Relaxed point defects in Bi2Mo3O12 (P21/c)

Each is one defect in a periodic cell, named by the atoms that it adds and removes. Nearby atoms may have rearranged, and its site needn't be the most stable one. Unless it was free, the lattice is the bulk crystal's, which may come from another functional.

Cr in place of one Bi atom (Bi15CrMo24O96, charge +3), loosely relaxed in r2SCAN:
136
Lattice="4.9268 0 -10.8833 7.7082 -11.4661 -0.0292 -7.7082 -11.4661 0.0292" pbc="T T T"
O 2.504 -6.421 -10.658
O 2.54 -17.912 -10.508
O 7.379 -16.598 -10.481
O 5.507 -20.563 -10.09
Mo 7.507 -14.94 -10.102
O 1.708 -14.834 -10.053
O 2.772 -9.138 -10.061
O 10.496 -9.13 -10.075
Mo 4.156 -21.663 -9.979
O -2.144 -12.064 -10.032
O 5.472 -12.013 -9.988
Bi 3.766 -4.315 -10.009
Bi 3.787 -15.737 -9.945
O 2.206 -11.791 -9.868
Mo 4.159 -10.169 -9.913
O 5.476 -9.059 -9.935
O 9.335 -14.81 -9.845
Mo -0.074 -15.507 -9.69
O 9.862 -11.815 -9.746
O 5.874 -3.552 -9.285
O 5.321 -6.391 -9.185
O 5.924 -14.882 -9.146
O 5.313 -17.855 -8.997
O 0.115 -13.607 -8.778
O 3.579 -13.873 -8.654
Mo 1.911 -13.031 -8.747
O 7.836 -13.46 -8.604
O 3.598 -2.407 -8.628
O 0.317 -16.631 -8.456
Mo 9.662 -12.987 -8.543
O -3.456 -10.876 -8.224
O 4.166 -10.814 -8.19
Bi 1.782 -7.323 -8.226
Bi 1.74 -18.715 -8.13
Bi -2.045 -13.019 -8.084
O 3.154 -16.54 -7.989
Bi 5.655 -12.882 -7.969
O 3.142 -5.187 -8.006
O 7.057 -10.873 -7.759
O -0.669 -10.822 -7.823
O 7.246 -7.853 -7.678
Mo 5.486 -7.225 -7.655
O 3.816 -19.636 -7.556
O 3.781 -8.073 -7.568
Mo 5.422 -18.699 -7.493
O -0.514 -7.833 -7.542
O 1.846 -12.295 -7.144
O 1.487 -9.226 -7.07
O 9.823 -12.108 -7.006
O 9.217 -9.2 -7.006
Mo -0.284 -9.731 -6.582
Mo 7.443 -9.72 -6.546
O 5.352 -6.032 -6.472
Bi 3.561 -21.521 -6.285
O 5.079 -17.52 -6.284
Mo 3.289 -15.96 -6.265
O 1.649 -6.317 -6.263
Mo 3.209 -4.4 -6.329
O 1.889 -3.275 -6.341
Bi 3.573 -9.885 -6.21
O 5.707 -9.074 -6.19
O 4.611 -3.389 -6.199
O 1.948 -14.901 -6.082
O 4.627 -14.865 -6.104
O -1.971 -9.131 -6.085
O 2.026 -17.75 -6.042
O 4.474 -12.231 -5.718
O -2.751 -12.188 -5.629
O 6.93 -13.354 -5.409
O 0.143 -10.882 -5.23
O 7.833 -10.757 -5.177
Bi 1.283 -12.748 -4.766
O 0.21 -19.629 -4.726
O 0.348 -8.217 -4.652
O 3.043 -8.078 -4.635
Mo 1.642 -7.049 -4.568
O 3.127 -5.176 -4.646
Bi 1.452 -1.362 -4.565
Mo 1.646 -18.689 -4.457
O -0.655 -13.858 -4.533
Mo 5.407 -13.182 -4.535
O 2.967 -19.821 -4.417
O -0.308 -16.883 -4.414
O -0.3 -5.637 -4.37
O 3.375 -16.407 -4.27
Mo -2.498 -13.219 -4.228
O -4.244 -13.734 -3.814
O 3.54 -13.775 -3.699
O -4.889 -10.922 -3.74
O 2.862 -10.792 -3.658
O 5.852 -14.903 -3.486
O -2.295 -15.136 -3.253
O 5.705 -12.04 -3.299
O 1.06 -3.426 -3.319
Mo -0.531 -15.688 -3.247
O 1.309 -14.926 -3.153
Cr 2.986 -15.235 -3.147
Mo -0.423 -4.465 -3.127
O -2.149 -12.084 -3.009
O 1.628 -17.961 -2.841
Bi 6.907 -9.966 -2.772
Bi -0.757 -9.86 -2.811
O 1.744 -6.311 -2.831
Bi 3.207 -4.304 -2.655
O 0.691 -12.111 -2.622
O 8.362 -12.126 -2.601
O -2.95 -6.448 -2.459
O -2.938 -9.387 -2.283
O 4.583 -6.318 -2.265
Mo -4.702 -9.992 -2.234
O 1.357 -9.045 -2.167
O 1.293 -20.627 -2.132
Mo 2.958 -9.987 -2.11
O 4.729 -9.392 -2.126
O 3.592 -15.599 -1.754
O -0.419 -16.474 -1.71
O -0.999 -19.474 -1.515
O -0.941 -8.075 -1.518
O -0.411 -5.211 -1.513
Mo -2.738 -7.484 -1.166
Mo 4.95 -7.482 -1.056
O -4.807 -11.15 -1.022
O -0.617 -13.814 -0.904
Mo 0.579 -12.593 -0.894
O 2.619 -11.199 -0.944
Mo 0.654 -1.386 -0.873
Bi 1.104 -18.834 -0.798
O 6.923 -10.96 -0.827
O -0.597 -10.9 -0.843
O -4.468 -8.159 -0.827
Bi 1.087 -7.19 -0.839
O -0.671 -2.499 -0.805
O -5.656 -13.869 -0.747
O 3.249 -8.138 -0.673
O 2.044 -13.81 -0.583
O 2.449 -5.066 -0.251

Cr in place of one Bi atom (Bi15CrMo24O96, charge +1, atomic moments summing to 1.8 μB), loosely relaxed in r2SCAN:
136
Lattice="4.9268 0 -10.8833 7.7082 -11.4661 -0.0292 -7.7082 -11.4661 0.0292" pbc="T T T"
O 2.589 -6.429 -10.691
O 2.54 -17.916 -10.55
Mo 7.754 -15.17 -10.351
O 9.535 -14.636 -10.256
O 1.716 -14.835 -10.067
O 5.418 -11.979 -10.057
O 2.753 -9.11 -10.147
O 10.469 -9.095 -10.136
O 5.459 -9.028 -10.066
Mo 4.112 -21.635 -9.961
O 5.476 -20.537 -10.008
O -2.116 -12.039 -9.977
Mo 4.136 -10.149 -9.992
Bi 3.895 -4.244 -9.982
Bi 3.865 -15.795 -9.943
O 2.262 -11.817 -9.869
O 9.963 -11.724 -9.917
Mo -0.016 -15.469 -9.698
O 7.904 -16.678 -9.565
O 5.982 -14.893 -9.593
O 5.923 -3.474 -9.241
O 5.311 -6.384 -9.146
O 5.271 -17.801 -9.038
O 7.903 -13.604 -8.918
Mo 9.695 -12.958 -8.776
O 0.196 -13.579 -8.671
Mo 1.993 -13.015 -8.693
O 3.629 -2.366 -8.67
O 3.645 -13.912 -8.634
O 0.324 -16.625 -8.475
O 4.191 -10.788 -8.26
Bi 1.721 -7.265 -8.26
Bi 5.76 -13.03 -8.225
O -3.529 -10.831 -8.215
Bi 1.673 -18.682 -8.117
O 3.08 -5.083 -8.067
Bi -1.953 -12.986 -8.01
O 3.118 -16.58 -7.914
O 7.029 -10.893 -7.875
O -0.667 -10.864 -7.805
O 3.762 -19.579 -7.566
O 3.746 -8.101 -7.617
O -0.519 -7.795 -7.595
O 7.191 -7.834 -7.629
Mo 5.424 -7.234 -7.621
Mo 5.406 -18.692 -7.536
O 2.042 -12.193 -7.153
O 9.647 -12.179 -7.22
O 1.475 -9.193 -7.109
O 9.137 -9.231 -7.027
Mo 7.379 -9.787 -6.61
Mo -0.287 -9.713 -6.597
O 5.196 -6.038 -6.44
Bi 3.522 -21.441 -6.27
O 5.16 -17.554 -6.293
Bi 3.521 -9.979 -6.314
O 1.781 -6.285 -6.289
Mo 3.171 -4.424 -6.328
Mo 3.147 -15.96 -6.188
O -2.009 -9.095 -6.152
O 5.653 -9.111 -6.248
O 4.55 -3.377 -6.214
O 1.834 -3.332 -6.224
O 1.826 -17.767 -6.095
O 1.832 -14.838 -6.135
O 4.537 -14.957 -5.99
O -3.125 -12.123 -5.74
O 4.757 -12.305 -5.573
O 7.682 -10.872 -5.254
O -0.854 -13.515 -5.153
O 0.149 -10.733 -5.227
O 0.353 -8.064 -4.692
O 0.211 -19.717 -4.647
Bi 1.289 -12.992 -4.576
O 3.062 -8.163 -4.63
Mo 1.745 -7.034 -4.564
O 3.157 -5.186 -4.608
O 2.934 -19.72 -4.465
Bi 1.435 -1.457 -4.49
Mo 1.562 -18.64 -4.432
O 6.875 -13.932 -4.446
Mo -2.493 -13.14 -4.441
O -0.225 -5.403 -4.405
O -0.282 -17.061 -4.264
O 3.119 -16.602 -4.327
Mo 5.119 -13.277 -4.168
O -4.23 -13.769 -3.835
O -4.902 -10.885 -3.747
O 2.886 -10.833 -3.703
O 3.432 -14.003 -3.607
O -2.115 -15.047 -3.283
O 0.81 -14.729 -3.243
O -2.113 -12.006 -3.221
Mo -0.413 -4.232 -3.202
O 1.215 -3.371 -3.194
Mo -0.505 -15.893 -3.027
O 5.388 -15.207 -3.045
O 5.453 -12.097 -2.974
Cr 3.731 -15.803 -2.876
Bi -0.74 -9.881 -2.861
O 1.599 -18.034 -2.753
Bi 6.928 -9.998 -2.773
O 1.809 -6.36 -2.84
O 0.589 -12.023 -2.675
Bi 3.341 -4.207 -2.677
O 8.432 -12.088 -2.568
O 4.534 -17.619 -2.398
O -2.963 -9.249 -2.387
Mo -4.677 -9.962 -2.251
O 4.771 -9.294 -2.252
O 4.732 -6.27 -2.339
Mo 3.005 -9.931 -2.212
O 1.331 -9.053 -2.188
O 1.32 -20.657 -2.054
O -0.991 -7.922 -1.678
O -0.347 -5.093 -1.687
O -0.945 -19.508 -1.519
O -0.357 -16.637 -1.414
O 2.96 -15.814 -1.234
Mo -2.755 -7.385 -1.214
Mo 4.988 -7.453 -1.115
O -4.658 -11.115 -1.029
O 2.838 -11.051 -0.969
O -0.735 -13.888 -0.866
Mo 0.495 -12.683 -0.949
O -0.712 -10.863 -0.888
Bi 1.082 -7.219 -0.891
Bi 1.056 -18.831 -0.759
O 6.999 -10.943 -0.811
O -4.407 -8.092 -0.782
O 3.262 -8.055 -0.788
O -0.577 -2.48 -0.83
Mo 0.722 -1.326 -0.825
O -5.573 -13.778 -0.666
O 1.977 -13.558 -0.726
O 2.406 -5.002 -0.249

Cr in place of one Bi atom (Bi15CrMo24O96, charge -1, atomic moments summing to 3.5 μB), loosely relaxed in r2SCAN:
136
Lattice="4.9268 0 -10.8833 7.7082 -11.4661 -0.0292 -7.7082 -11.4661 0.0292" pbc="T T T"
O 2.553 -6.423 -10.651
O 2.534 -17.892 -10.624
O 9.492 -14.676 -10.186
O 10.494 -9.106 -10.167
O 5.492 -20.505 -10.058
O 1.686 -14.842 -10.101
O 2.784 -9.138 -10.137
Mo 4.155 -21.625 -9.998
Bi 3.838 -15.78 -9.956
Mo 7.723 -15.327 -10.044
O -2.094 -12.013 -10.009
O 5.444 -12.009 -9.984
Mo 4.176 -10.159 -9.959
O 5.479 -9.02 -9.985
Bi 3.845 -4.219 -10.043
O 2.212 -11.833 -9.865
O 9.919 -11.747 -9.924
Mo -0.034 -15.474 -9.722
O 5.945 -14.961 -9.424
O 5.916 -3.464 -9.287
O 5.282 -17.858 -9.183
O 5.321 -6.378 -9.184
O 8.029 -16.671 -9.009
O 7.894 -13.594 -8.768
Mo 9.677 -12.963 -8.757
Mo 1.97 -13.004 -8.656
O 3.632 -2.362 -8.692
O 3.612 -13.914 -8.645
O 0.193 -13.602 -8.627
O 0.309 -16.635 -8.506
Bi 1.709 -7.23 -8.278
Bi 1.677 -18.7 -8.217
O -3.489 -10.833 -8.247
O 4.191 -10.811 -8.228
Bi 5.714 -13.047 -8.1
O 3.132 -5.109 -8.075
O 3.148 -16.632 -7.983
Bi -1.992 -12.976 -8.047
O -0.637 -10.896 -7.815
O 7.041 -10.919 -7.826
Mo 5.442 -18.719 -7.657
O 7.195 -7.889 -7.703
O -0.498 -7.84 -7.707
Mo 5.44 -7.249 -7.673
O 3.76 -19.583 -7.599
O 3.773 -8.112 -7.613
O 9.733 -12.148 -7.215
O 2.066 -12.144 -7.147
O 1.479 -9.205 -7.066
O 9.174 -9.236 -7.067
Mo 7.405 -9.773 -6.603
Mo -0.276 -9.738 -6.6
O 5.287 -17.542 -6.451
O 5.262 -6.072 -6.466
Bi 3.54 -21.422 -6.31
O 1.674 -17.763 -6.255
Bi 3.532 -9.976 -6.296
O 1.728 -6.254 -6.316
Mo 3.194 -4.423 -6.35
O 1.871 -3.3 -6.283
Mo 3.215 -15.917 -6.25
O 4.609 -14.894 -6.157
O 1.882 -14.791 -6.206
O -2.007 -9.067 -6.235
O 5.691 -9.117 -6.215
O 4.594 -3.417 -6.232
O 4.873 -12.225 -5.662
O -2.744 -12.212 -5.616
O 7.759 -10.817 -5.224
O 0.063 -10.74 -5.206
O 2.988 -19.656 -4.661
O 0.254 -19.629 -4.715
O 0.303 -8.059 -4.727
O 3.008 -8.112 -4.661
Mo 1.625 -18.567 -4.577
O 3.136 -16.688 -4.589
O 6.958 -13.888 -4.631
Mo 1.673 -7.005 -4.597
O 3.127 -5.173 -4.636
O -0.711 -13.896 -4.522
Bi 1.482 -13.083 -4.462
Bi 1.343 -1.534 -4.547
O -0.302 -5.414 -4.415
O -0.316 -16.908 -4.337
Mo -2.443 -13.211 -4.195
Mo 5.182 -13.237 -4.238
O 3.493 -13.755 -3.769
O -4.22 -13.739 -3.806
O -4.816 -10.803 -3.676
O 2.891 -10.776 -3.668
O 5.448 -15.139 -3.204
O 1.249 -14.932 -3.174
Mo -0.532 -4.221 -3.216
O 1.17 -3.341 -3.229
Mo -0.464 -15.705 -3.145
O -2.251 -15.092 -3.128
O 5.58 -12.052 -3.047
O -2.128 -12.038 -2.986
O 1.696 -17.908 -2.863
O 1.763 -6.341 -2.861
Bi 6.909 -10.002 -2.821
Bi -0.763 -9.914 -2.804
Cr 3.042 -16.108 -2.733
Bi 3.237 -4.223 -2.664
O 0.719 -12.071 -2.598
O 8.439 -12.067 -2.608
O 4.452 -17.662 -2.355
O 4.627 -6.313 -2.399
O 1.311 -20.57 -2.154
Mo -4.715 -9.952 -2.16
Mo 2.963 -9.903 -2.162
O -2.966 -9.288 -2.243
O 4.755 -9.32 -2.215
O 1.3 -9.023 -2.2
O -1.018 -7.91 -1.683
O -0.356 -5.074 -1.662
O -0.971 -19.468 -1.59
O -0.377 -16.565 -1.606
Mo 4.955 -7.453 -1.167
Mo -2.79 -7.396 -1.181
O -4.878 -11.134 -0.952
Bi 1.032 -18.736 -0.888
O -0.592 -13.902 -0.881
Mo 0.66 -12.705 -0.864
O 2.736 -11.039 -0.93
O 7.028 -10.914 -0.85
Bi 1.023 -7.132 -0.928
Mo 0.772 -1.299 -0.864
O 2.68 -16.124 -0.755
O -0.624 -10.86 -0.844
O 3.229 -8.062 -0.792
O -0.556 -2.415 -0.824
O -5.552 -13.801 -0.691
O -4.467 -8.097 -0.736
O 2.1 -13.615 -0.601
O 2.383 -5.032 -0.263

Cr in place of one Bi atom (Bi15CrMo24O96, atomic moments summing to 2.7 μB), loosely relaxed in r2SCAN:
136
Lattice="4.9268 0 -10.8833 7.7082 -11.4661 -0.0292 -7.7082 -11.4661 0.0292" pbc="T T T"
O 2.479 -17.864 -10.635
O 2.567 -6.435 -10.626
O 9.419 -14.85 -10.18
O 10.446 -9.076 -10.236
Bi 3.849 -15.672 -10.067
O 1.636 -14.765 -10.143
O 5.626 -12.038 -10.074
O 2.839 -9.114 -10.124
O 5.554 -9.087 -10.077
Mo 4.209 -10.177 -10.011
Bi 3.83 -4.27 -9.985
Mo 4.095 -21.582 -9.872
O 5.412 -20.453 -9.864
O 2.118 -11.764 -9.871
O 9.99 -11.768 -9.88
Mo 7.676 -15.483 -9.814
O -2.341 -11.997 -9.837
Mo -0.065 -15.42 -9.736
O 5.346 -17.801 -9.353
O 5.899 -14.962 -9.34
O 5.891 -3.498 -9.186
O 5.416 -6.511 -9.111
O 7.858 -13.606 -8.805
O 3.593 -13.847 -8.741
Mo 1.934 -12.964 -8.688
Mo 9.653 -13.009 -8.747
O 8.033 -16.633 -8.602
O 0.157 -13.582 -8.595
O 3.579 -2.462 -8.636
O 0.356 -16.613 -8.549
Bi 1.651 -18.558 -8.338
O 4.254 -10.869 -8.292
Bi 1.764 -7.283 -8.235
O 4.002 -22.049 -8.089
O 3.16 -16.574 -8.084
Bi 5.731 -12.987 -8.124
Bi -2.038 -13.054 -7.966
O 3.175 -5.17 -8.035
O -0.684 -10.899 -7.853
Mo 5.499 -18.651 -7.817
O 7.192 -10.929 -7.843
O -0.478 -7.834 -7.762
O 3.723 -19.366 -7.713
O 3.797 -8.144 -7.574
O 7.332 -7.902 -7.634
Mo 5.519 -7.329 -7.572
O 9.667 -12.265 -7.204
O 2.073 -12.141 -7.154
O 9.358 -9.323 -7.022
O 1.426 -9.243 -7.038
Mo -0.364 -9.723 -6.657
Cr 3.599 -20.866 -6.622
O 5.383 -17.445 -6.637
Mo 7.582 -9.78 -6.63
Mo 3.289 -15.867 -6.368
O -2.151 -9.018 -6.417
O 5.323 -6.116 -6.412
O 1.728 -17.717 -6.295
O 4.654 -14.807 -6.281
Bi 3.606 -9.994 -6.32
O 5.766 -9.129 -6.31
O 1.77 -6.311 -6.275
Mo 3.19 -4.459 -6.312
O 1.93 -14.791 -6.245
O 1.867 -3.358 -6.225
O 4.584 -3.433 -6.175
O 4.906 -12.136 -5.683
O -2.843 -12.209 -5.581
O 7.776 -10.798 -5.201
O -0.118 -10.733 -5.243
O 3.152 -19.74 -4.957
O 0.418 -19.601 -4.766
Mo 1.819 -18.606 -4.692
O 3.319 -16.695 -4.711
O 6.964 -13.814 -4.657
O 0.274 -8.071 -4.698
O -0.775 -13.908 -4.599
Bi 1.384 -13.009 -4.581
O 2.995 -8.186 -4.611
Mo 1.674 -7.06 -4.563
O 3.151 -5.225 -4.602
O -0.267 -5.39 -4.451
Bi 1.423 -1.438 -4.478
O -0.4 -16.922 -4.413
Mo 5.239 -13.171 -4.294
Mo -2.498 -13.207 -4.204
O 3.462 -13.735 -3.897
O -4.25 -13.756 -3.748
O 2.878 -10.814 -3.727
O -4.838 -10.886 -3.544
O 5.435 -15.066 -3.26
O 1.189 -14.875 -3.347
Mo -0.494 -4.207 -3.252
Mo -0.51 -15.715 -3.246
O 1.162 -3.334 -3.213
O -2.274 -15.127 -3.121
O 1.862 -17.895 -2.984
O -2.12 -12.053 -2.987
O 5.557 -12.039 -3.048
Bi -0.812 -9.982 -2.787
Bi 6.946 -9.982 -2.764
O 1.742 -6.368 -2.836
Bi 3.273 -15.731 -2.736
Bi 3.235 -4.287 -2.656
O 0.723 -12.108 -2.623
O 8.367 -12.104 -2.561
O -3.096 -6.346 -2.359
O 4.602 -6.35 -2.396
O 1.349 -20.515 -2.229
Mo 2.974 -9.966 -2.205
O 4.749 -9.357 -2.225
O 1.313 -9.09 -2.192
Mo -4.751 -9.99 -2.062
O -2.968 -9.384 -2.125
O -0.29 -16.566 -1.705
O -0.43 -5.054 -1.728
O -0.985 -19.446 -1.593
O -0.985 -8.013 -1.6
Mo 4.956 -7.48 -1.159
Mo -2.744 -7.477 -1.119
Bi 1.094 -18.608 -0.966
O 2.761 -11.152 -1.008
O -0.552 -13.905 -0.866
Mo 0.781 -12.785 -0.906
Bi 1.068 -7.254 -0.886
O 2.155 -13.833 -0.792
O -5.077 -11.092 -0.805
O -0.672 -10.933 -0.837
O 7.12 -10.852 -0.794
O 3.224 -8.112 -0.783
Mo 0.637 -1.228 -0.759
O -4.463 -8.095 -0.704
O -0.651 -2.385 -0.749
O -5.683 -13.714 -0.495
O 2.411 -16.507 -0.341
O 2.32 -4.968 -0.265

Cr in place of one Bi atom (Bi15CrMo24O96, charge +2, atomic moments summing to 0.9 μB), loosely relaxed in r2SCAN:
136
Lattice="4.9268 0 -10.8833 7.7082 -11.4661 -0.0292 -7.7082 -11.4661 0.0292" pbc="T T T"
O 2.56 -6.403 -10.763
O 2.559 -17.905 -10.535
Mo 7.617 -14.97 -10.288
O 9.435 -14.657 -10.171
O 7.622 -16.667 -10.119
O 5.443 -11.998 -10.055
O 2.764 -9.128 -10.066
O 10.476 -9.099 -10.119
O 5.485 -20.54 -9.99
O 1.698 -14.833 -10.043
O -2.144 -12.042 -9.963
Mo 4.146 -10.165 -9.958
O 5.466 -9.051 -10.024
Bi 3.856 -4.247 -9.973
Mo 4.125 -21.636 -9.941
Bi 3.818 -15.806 -9.922
O 2.228 -11.813 -9.85
O 9.891 -11.746 -9.855
Mo -0.05 -15.475 -9.693
O 5.926 -14.827 -9.429
O 5.885 -3.499 -9.235
O 5.291 -6.396 -9.14
O 5.275 -17.785 -9.024
O 7.866 -13.606 -8.776
O 0.149 -13.592 -8.676
Mo 1.944 -13.018 -8.687
Mo 9.675 -12.959 -8.691
O 3.6 -2.374 -8.656
O 3.598 -13.898 -8.613
O 0.296 -16.64 -8.485
O -3.539 -10.838 -8.2
O 4.205 -10.84 -8.229
Bi 1.744 -7.326 -8.245
Bi 1.667 -18.714 -8.126
Bi 5.655 -12.954 -8.113
O 3.077 -5.097 -8.069
O 3.09 -16.588 -7.952
Bi -1.985 -12.997 -7.999
O -0.685 -10.868 -7.784
O 7.032 -10.879 -7.847
O 3.773 -19.591 -7.574
O 3.749 -8.123 -7.599
O -0.525 -7.809 -7.584
O 7.189 -7.835 -7.614
Mo 5.425 -7.236 -7.613
Mo 5.403 -18.688 -7.534
O 1.972 -12.216 -7.129
O 9.669 -12.155 -7.144
O 1.476 -9.207 -7.1
O 9.142 -9.229 -7.007
Mo 7.384 -9.782 -6.575
Mo -0.298 -9.718 -6.581
O 5.196 -6.041 -6.434
Bi 3.521 -21.443 -6.253
O 5.133 -17.561 -6.282
Bi 3.529 -9.971 -6.269
O 1.792 -6.309 -6.288
Mo 3.162 -4.43 -6.332
Mo 3.135 -15.969 -6.228
O 1.822 -14.844 -6.152
O 5.654 -9.114 -6.216
O 4.545 -3.387 -6.211
O 1.835 -3.328 -6.245
O 1.849 -17.773 -6.115
O 4.532 -14.972 -6.062
O -2 -9.105 -6.112
O -3.134 -12.136 -5.731
O 4.784 -12.293 -5.594
O -0.849 -13.534 -5.205
O 7.692 -10.878 -5.229
O 0.159 -10.751 -5.214
Bi 1.22 -12.977 -4.683
O 0.37 -8.078 -4.658
O 0.225 -19.714 -4.646
O 3.081 -8.164 -4.64
Mo 1.76 -7.039 -4.554
O 3.14 -5.187 -4.606
O 2.937 -19.696 -4.458
O 6.935 -13.899 -4.523
Bi 1.467 -1.419 -4.48
Mo 1.562 -18.62 -4.428
O 3.1 -16.595 -4.351
Mo -2.495 -13.152 -4.441
O -0.148 -5.405 -4.406
O -0.241 -17.066 -4.29
Mo 5.203 -13.285 -4.209
O -4.207 -13.767 -3.814
O -4.901 -10.859 -3.76
O 3.498 -14.07 -3.687
O 2.917 -10.818 -3.668
O -2.107 -15.064 -3.32
O 0.804 -14.706 -3.281
O -2.075 -12.022 -3.235
Mo -0.358 -4.246 -3.191
O 1.24 -3.351 -3.168
Mo -0.488 -15.891 -3.059
O 5.48 -15.176 -3.092
Cr 3.799 -15.758 -2.98
O 5.487 -12.122 -2.995
Bi -0.715 -9.854 -2.867
O 1.848 -6.376 -2.82
O 1.607 -18.024 -2.744
O 0.618 -12.027 -2.653
Bi 6.952 -9.983 -2.743
Bi 3.358 -4.231 -2.675
O 8.436 -12.076 -2.55
O 4.621 -17.599 -2.534
O -2.928 -9.226 -2.439
Mo -4.651 -9.929 -2.266
O 4.719 -6.306 -2.316
Mo 3.007 -9.968 -2.153
O 4.777 -9.343 -2.162
O 1.353 -9.063 -2.155
O 1.328 -20.663 -2.027
O -0.964 -7.927 -1.669
O -0.298 -5.114 -1.687
O -0.938 -19.501 -1.502
O 3.116 -15.668 -1.546
O -0.335 -16.583 -1.428
Mo -2.731 -7.345 -1.304
O -4.575 -11.088 -1.058
Mo 4.994 -7.471 -1.081
Mo 0.487 -12.648 -0.952
O 2.758 -11.144 -0.958
O -0.758 -13.808 -0.906
O -0.692 -10.872 -0.873
O -4.38 -8.065 -0.871
Bi 1.122 -7.208 -0.875
Bi 1.079 -18.82 -0.751
O 6.984 -10.952 -0.793
O -0.607 -2.491 -0.832
Mo 0.687 -1.331 -0.812
O 1.955 -13.721 -0.712
O 3.27 -8.076 -0.726
O -5.598 -13.765 -0.632
O 2.399 -4.999 -0.258

Cr in place of one Bi atom (Bi15CrMo24O96, charge -3, atomic moments summing to 3.5 μB), loosely relaxed in r2SCAN:
136
Lattice="4.9268 0 -10.8833 7.7082 -11.4661 -0.0292 -7.7082 -11.4661 0.0292" pbc="T T T"
O 2.581 -6.382 -10.581
O 2.53 -17.851 -10.491
O 9.48 -14.73 -10.205
O 1.701 -14.867 -10.097
O 2.792 -9.171 -10.132
O 10.499 -9.12 -10.121
Bi 3.78 -4.339 -10.116
Mo 4.172 -21.627 -9.99
O 5.51 -20.504 -10.034
Bi 3.741 -15.947 -10.018
Mo 7.694 -15.357 -10.02
O -2.085 -12.027 -10.012
O 5.43 -12.04 -9.988
Mo 4.191 -10.181 -9.958
O 5.492 -9.038 -9.977
O 2.245 -11.873 -9.883
O 9.925 -11.781 -9.941
Mo -0.046 -15.485 -9.715
O 5.954 -14.984 -9.418
O 5.916 -3.497 -9.304
O 5.28 -17.887 -9.216
O 5.333 -6.391 -9.208
O 8.031 -16.691 -8.974
O 7.904 -13.625 -8.758
Mo 9.687 -12.985 -8.759
Mo 1.987 -13.039 -8.668
O 3.62 -2.39 -8.686
O 3.597 -13.952 -8.61
O 0.192 -13.641 -8.639
O 0.301 -16.662 -8.51
Bi 1.749 -7.184 -8.352
Bi 1.731 -18.654 -8.298
O -3.482 -10.846 -8.248
O 4.195 -10.828 -8.223
Bi 5.692 -13.097 -8.112
Bi -2.016 -13.015 -8.065
O 3.145 -5.139 -8.073
O 3.136 -16.684 -7.963
O -0.625 -10.92 -7.836
O 7.048 -10.937 -7.84
O -0.478 -7.856 -7.764
Mo 5.472 -18.736 -7.674
O 7.195 -7.915 -7.745
Mo 5.459 -7.266 -7.69
O 3.766 -19.565 -7.587
O 3.779 -8.109 -7.627
O 2.045 -12.169 -7.159
O 9.729 -12.153 -7.222
O 1.487 -9.227 -7.075
O 9.175 -9.269 -7.045
Mo 7.417 -9.793 -6.617
Mo -0.252 -9.749 -6.636
O 5.36 -17.534 -6.487
O 5.297 -6.081 -6.484
Mo 3.211 -4.423 -6.356
Bi 3.54 -21.408 -6.304
Bi 3.557 -9.973 -6.296
O -1.99 -9.054 -6.277
O 1.708 -6.237 -6.316
O 1.888 -3.303 -6.299
O 1.596 -17.761 -6.225
Mo 3.251 -15.912 -6.24
O 4.635 -14.866 -6.18
O 1.895 -14.809 -6.183
O 5.69 -9.118 -6.231
O 4.614 -3.414 -6.243
O 4.878 -12.177 -5.666
O -2.744 -12.199 -5.622
O 7.74 -10.847 -5.231
O 0.054 -10.736 -5.223
O 0.205 -19.681 -4.706
O 2.981 -19.663 -4.688
O 3.012 -8.08 -4.675
O 0.298 -8.049 -4.722
Mo 1.582 -18.61 -4.606
O 3.23 -16.682 -4.613
O 6.95 -13.856 -4.634
Mo 1.669 -6.988 -4.607
O 3.155 -5.161 -4.647
Bi 1.333 -1.498 -4.554
O -0.736 -13.897 -4.51
Bi 1.449 -13.092 -4.482
O -0.386 -5.392 -4.405
O -0.445 -16.886 -4.319
Mo -2.466 -13.188 -4.186
Mo 5.179 -13.182 -4.232
O -4.236 -13.715 -3.822
O 3.48 -13.687 -3.797
O -4.797 -10.761 -3.672
O 2.956 -10.681 -3.601
O 1.155 -3.331 -3.258
O 5.426 -15.069 -3.183
O 1.246 -14.95 -3.201
Mo -0.563 -4.183 -3.216
Mo -0.503 -15.685 -3.124
O -2.277 -15.046 -3.071
O -2.147 -12.014 -2.983
O 5.569 -12.011 -3.036
O 1.636 -17.898 -2.926
O 1.743 -6.305 -2.875
Bi 6.941 -9.906 -2.796
Bi -0.751 -9.848 -2.782
Cr 3.007 -16.147 -2.687
Bi 3.196 -4.221 -2.651
O 0.763 -12.075 -2.612
O 8.457 -12.062 -2.615
O 4.616 -6.248 -2.369
O 4.407 -17.597 -2.311
O -2.945 -9.255 -2.253
O 1.321 -20.562 -2.162
O 1.294 -9.005 -2.191
Mo -4.703 -9.93 -2.13
Mo 2.959 -9.851 -2.067
O 4.782 -9.257 -2.148
O -0.388 -5.018 -1.653
O -0.406 -16.553 -1.587
O -0.966 -7.914 -1.623
O -0.895 -19.446 -1.531
Mo -2.778 -7.391 -1.209
Mo 4.969 -7.446 -1.21
O -0.559 -13.898 -0.941
Mo 0.693 -12.712 -0.885
O -4.865 -11.139 -0.944
O 2.696 -11.028 -0.871
O -0.596 -10.863 -0.855
O 7.046 -10.901 -0.85
Bi 1.077 -7.137 -0.871
Mo 0.774 -1.299 -0.875
Bi 1.086 -18.719 -0.845
O 3.168 -8.083 -0.758
O -0.559 -2.401 -0.849
O 2.581 -16.182 -0.721
O -5.552 -13.812 -0.71
O -4.489 -8.154 -0.747
O 2.128 -13.635 -0.605
O 2.411 -5.025 -0.287
